Relaxed structures from a DFT study of interstitial F in amorphous InGaZnO4 (cooled at 270 K/ps)

They can include metastable forms and reference structures, such as a clean host or a free molecule. Learned potentials proposed many of the starting structures, and made any amorphous part.

A periodic cell (FGa24In24O96Zn24, charge -1), relaxed in r2SCAN:
169
Lattice="13.0541 0 0 0 13.0541 0 0 0 13.0541" pbc="T T T"
O 9.78 1.95 0.198
O 11.21 4.229 0.168
O 4.35 11.803 0.319
In 4.715 6.81 0.415
O 10.029 11.761 0.381
O 7.219 10.256 0.64
O 9.629 8.163 0.704
Zn 6.702 4.565 0.937
O 0.069 2.4 1.039
Zn 3.723 3.45 0.967
O 0.342 12.158 1.044
In 2.522 12.673 1.008
Ga 11.271 2.626 1.181
O 2.192 9.936 1.221
Zn 9.439 0.314 1.279
O 8.756 4.849 1.313
O 4.753 9.175 1.295
In 9.174 10.11 1.287
Ga 0.421 10.139 1.584
O 3.064 1.583 1.743
Zn 6.638 1.632 1.679
O 6.265 6.289 1.722
Zn 12.293 6.974 1.768
O 5.645 3.258 1.943
Zn 9.332 6.656 1.898
O 3.074 6.935 1.916
In 5.61 11.039 1.919
O 0.429 5.225 1.998
Ga 3.191 8.762 2.246
O 5.747 0.082 2.522
O 11.055 0.588 2.492
O 12.861 8.628 2.467
O 8.298 1.143 2.622
Ga 12.601 12.76 2.649
In 1.446 2.495 2.68
O 2.867 4.162 2.722
O 10.99 3.237 2.928
Ga 2.014 5.806 2.851
O 3.14 12.056 2.921
O 10.971 6.279 3.034
Zn 9.188 4.223 3.057
O 9.988 10.015 3.153
O 0.031 11.088 3.347
Zn 4.071 0.64 3.453
Ga 6.595 6.397 3.5
Zn 4.68 3.748 3.577
O 8.411 6.133 3.672
O 6.819 10.867 3.655
O 0.698 0.666 3.766
In 12.353 4.75 3.782
O 3.28 8.729 4.019
In 9.939 1.533 4.087
In 11.912 9.378 4.152
Zn 1.733 11.964 4.181
In 7.04 13.04 4.207
O 6.128 7.943 4.346
O 5.286 5.399 4.381
O 1.027 6.297 4.366
O 3.948 2.229 4.624
O 0.743 3.27 4.564
O 9.08 3.359 4.743
Ga 9.32 10.812 4.66
O 9.043 12.63 4.693
Ga 6.548 9.6 4.994
In 9.939 6.434 5.106
In 4.306 7.174 5.234
Zn 13.003 1.623 5.421
O 6.914 1.889 5.391
O 5.157 12.881 5.372
O 10.912 8.183 5.512
Zn 2.609 9.711 5.513
O 11.399 5.008 5.59
O 0.502 9.208 5.609
O 10.98 10.835 5.607
Ga 1.141 7.444 5.825
O 8.223 9.839 5.769
O 11.167 1.433 5.896
O 2.449 11.559 5.928
In 2.52 3.168 5.965
O 5.101 9.777 6.104
Ga 5.326 1.475 6.23
Ga 7.961 3.217 6.17
O 3.242 5.168 6.176
O 2.815 7.992 6.452
Zn 10.607 12.531 6.451
Zn 5.073 4.695 6.552
Zn 4.486 11.609 6.658
O 1.309 1.434 6.85
O 6.922 4.563 6.764
Zn 9.558 8.783 6.826
O 8.969 6.923 6.883
Zn 12.46 10.274 6.895
O 4.356 2.772 7.186
O 5.297 6.817 7.162
Zn 1.417 12.546 7.224
In 12.489 4.815 7.27
O 9.224 0.41 7.363
O 0.681 6.558 7.381
O 12.32 12.224 7.469
O 9.065 3.139 7.748
O 1.323 3.906 7.69
Ga 10.441 1.826 7.758
In 7.251 6.43 7.819
O 6.031 0.773 7.917
Zn 2.477 5.63 7.939
In 4.847 8.743 8
F 3.231 0.224 8.247
O 11.859 3.051 8.324
Zn 7.718 0.015 8.357
O 12.583 9.223 8.548
O 4.489 10.825 8.459
Ga 1.245 2.29 8.61
O 9.682 9.688 8.6
O 6.882 8.442 8.726
O 1.262 11.613 8.925
Zn 12.857 7.285 9.024
In 4.621 1.719 9.088
O 11.789 5.706 9.09
O 3.185 8.397 9.163
Ga 12.321 12.755 9.27
O 10.821 0.862 9.388
Ga 8.508 3.656 9.437
Ga 8.015 9.701 9.406
O 7.306 11.431 9.41
O 7.533 5.196 9.522
In 1.666 9.703 9.509
Ga 11.188 9.77 9.643
O 0.607 0.948 9.757
O 2.728 2.424 9.785
O 2.987 5.519 9.771
Ga 11.682 4.097 9.925
Ga 5.495 11.357 9.862
O 8.084 1.991 10.293
In 2.468 12.674 10.304
O 11.724 11.362 10.402
O 4.673 12.933 10.482
O 5.289 2.953 10.614
Zn 2.857 7.184 10.627
O 0.85 7.992 10.574
O 10.02 3.698 10.661
O 11.133 8.496 11.012
O 13.012 3.674 11.072
In 3.483 4.022 11.084
In 10.148 1.562 11.216
O 8.393 9.172 11.208
O 2.341 10.758 11.206
Zn 7.281 5.989 11.269
O 5.485 10.152 11.294
Ga 6.807 2.558 11.548
O 9.23 6.178 11.739
Ga 9.62 7.916 11.913
O 11.967 0.751 11.996
In 0.73 1.893 11.964
Ga 12.763 8.293 11.983
O 2.225 0.495 12.179
O 7.569 4.112 12.216
O 6.356 7.403 12.16
Ga 6.781 9.192 12.208
Zn 5.174 0.081 12.331
O 3.363 7.84 12.288
In 3.654 9.883 12.504
In 11.917 11.803 12.486
Ga 9.478 4.543 12.619
O 2.075 3.624 12.654
O 6.522 1.267 12.804
O 4.593 4.782 12.796
In 0.221 4.731 12.948
O 12.676 6.765 12.938
O 12.604 9.853 12.967

A periodic cell (FGa24In24O96Zn24, charge -1), relaxed in HSE06:
169
Lattice="13.0541 0 0 0 13.0541 0 0 0 13.0541" pbc="T T T"
O 9.828 1.958 0.23
O 11.204 4.256 0.187
O 4.356 11.816 0.319
In 4.694 6.805 0.403
O 10.034 11.761 0.394
O 7.23 10.264 0.647
O 9.63 8.171 0.723
Zn 3.694 3.449 0.916
Zn 6.69 4.565 0.939
In 2.509 12.664 0.983
O 0.096 2.42 1.097
O 0.321 12.162 1.055
Ga 11.305 2.665 1.206
O 2.191 9.984 1.191
Zn 9.481 0.33 1.309
O 8.741 4.849 1.316
O 4.765 9.22 1.263
In 9.177 10.117 1.287
O 3.051 1.598 1.619
Ga 0.422 10.159 1.572
Zn 6.641 1.668 1.698
O 6.238 6.289 1.702
Zn 12.27 6.99 1.749
Zn 9.322 6.649 1.907
O 3.076 7.018 1.94
In 5.62 11.065 1.906
O 5.642 3.289 1.987
O 0.387 5.289 1.967
Ga 3.206 8.84 2.216
O 12.842 8.652 2.442
O 5.756 0.104 2.533
O 11.061 0.567 2.555
O 8.3 1.154 2.635
O 2.829 4.248 2.584
Ga 12.617 12.761 2.674
In 1.567 2.481 2.783
Ga 1.979 5.862 2.792
O 10.975 3.246 2.943
O 3.145 12.116 2.89
O 10.956 6.28 3.035
Zn 9.189 4.223 3.066
O 9.997 10.056 3.14
O 0.068 11.083 3.35
Zn 4.079 0.716 3.355
Zn 4.561 3.861 3.538
Ga 6.593 6.406 3.466
O 6.833 10.915 3.628
O 8.394 6.104 3.682
O 0.709 0.664 3.788
In 12.359 4.746 3.768
O 3.371 8.976 3.974
In 9.939 1.54 4.103
In 11.913 9.387 4.129
O 6.247 8.033 4.204
Zn 1.776 12.019 4.175
In 7.059 13.05 4.194
O 3.586 2.31 4.346
O 1.01 6.291 4.322
O 5.195 5.541 4.358
O 0.7 3.284 4.561
Ga 9.38 10.853 4.66
O 9.05 12.653 4.701
O 9.063 3.346 4.754
Ga 6.636 9.65 4.96
In 9.947 6.453 5.083
In 4.44 7.506 5.172
Zn 12.995 1.65 5.421
O 5.234 12.833 5.441
O 6.943 1.841 5.451
O 10.838 8.238 5.461
Zn 2.392 9.679 5.465
O 11.421 5.063 5.579
O 0.447 9.117 5.619
O 11.041 10.878 5.571
Ga 1.142 7.344 5.821
O 8.265 9.904 5.77
O 11.16 1.445 5.909
O 2.437 11.527 5.927
In 2.557 3.037 6.031
O 5.18 9.654 6.081
Ga 7.945 3.228 6.173
O 3.212 4.995 6.271
O 2.805 7.955 6.334
Zn 5.073 4.863 6.395
Ga 5.532 1.278 6.459
Zn 10.657 12.557 6.451
Zn 4.446 11.472 6.568
O 6.881 4.568 6.726
Zn 9.521 8.775 6.833
O 1.296 1.391 6.863
O 8.957 6.913 6.854
Zn 12.42 10.239 6.904
O 4.364 2.52 7.136
O 5.358 6.877 7.074
Zn 1.409 12.512 7.249
In 12.456 4.78 7.274
O 9.252 0.378 7.391
O 0.685 6.5 7.384
O 12.314 12.198 7.518
O 1.245 3.835 7.732
Ga 10.4 1.83 7.774
O 8.999 3.117 7.768
In 7.269 6.395 7.811
Zn 2.439 5.501 7.973
In 4.924 8.725 8.048
O 6.143 0.723 8.13
F 3.225 0.17 8.303
O 11.758 3.068 8.33
O 4.597 10.79 8.416
O 12.561 9.198 8.549
Zn 7.848 13.013 8.508
Ga 1.25 2.232 8.633
O 9.679 9.661 8.619
O 6.918 8.389 8.77
O 1.293 11.545 8.916
Zn 12.855 7.267 9.008
In 4.598 1.679 9.128
O 11.788 5.693 9.091
O 3.206 8.377 9.108
Ga 12.26 12.77 9.294
O 10.781 0.877 9.428
Ga 8.499 3.644 9.467
O 7.529 5.187 9.517
In 1.691 9.665 9.502
Ga 8.033 9.661 9.456
O 7.346 11.389 9.491
O 0.594 0.901 9.745
Ga 11.19 9.762 9.652
O 2.728 2.414 9.784
O 2.999 5.509 9.789
Ga 11.663 4.096 9.933
Ga 5.514 11.364 9.86
O 8.101 1.992 10.344
In 2.431 12.629 10.315
O 11.702 11.359 10.411
O 4.648 12.898 10.504
O 5.275 2.929 10.628
Zn 2.88 7.193 10.606
O 0.858 7.988 10.555
O 10.005 3.713 10.686
O 11.136 8.499 11.025
O 12.953 3.634 11.103
In 3.477 4.011 11.074
O 8.399 9.152 11.247
O 2.373 10.716 11.184
In 10.169 1.593 11.258
Zn 7.283 5.999 11.269
O 5.498 10.143 11.288
Ga 6.799 2.564 11.56
O 9.224 6.186 11.756
Ga 9.638 7.913 11.939
O 11.974 0.739 11.996
In 0.715 1.897 12.04
Ga 12.779 8.303 11.969
O 2.157 0.45 12.162
O 7.56 4.119 12.219
O 6.342 7.406 12.165
Ga 6.777 9.189 12.23
Zn 5.18 0.092 12.333
O 3.374 7.85 12.275
In 3.682 9.89 12.491
In 11.904 11.803 12.493
O 2.044 3.641 12.602
Ga 9.472 4.556 12.632
O 6.507 1.292 12.825
O 4.571 4.789 12.777
In 0.207 4.744 12.941
O 12.673 6.776 12.911
O 12.629 9.867 12.943
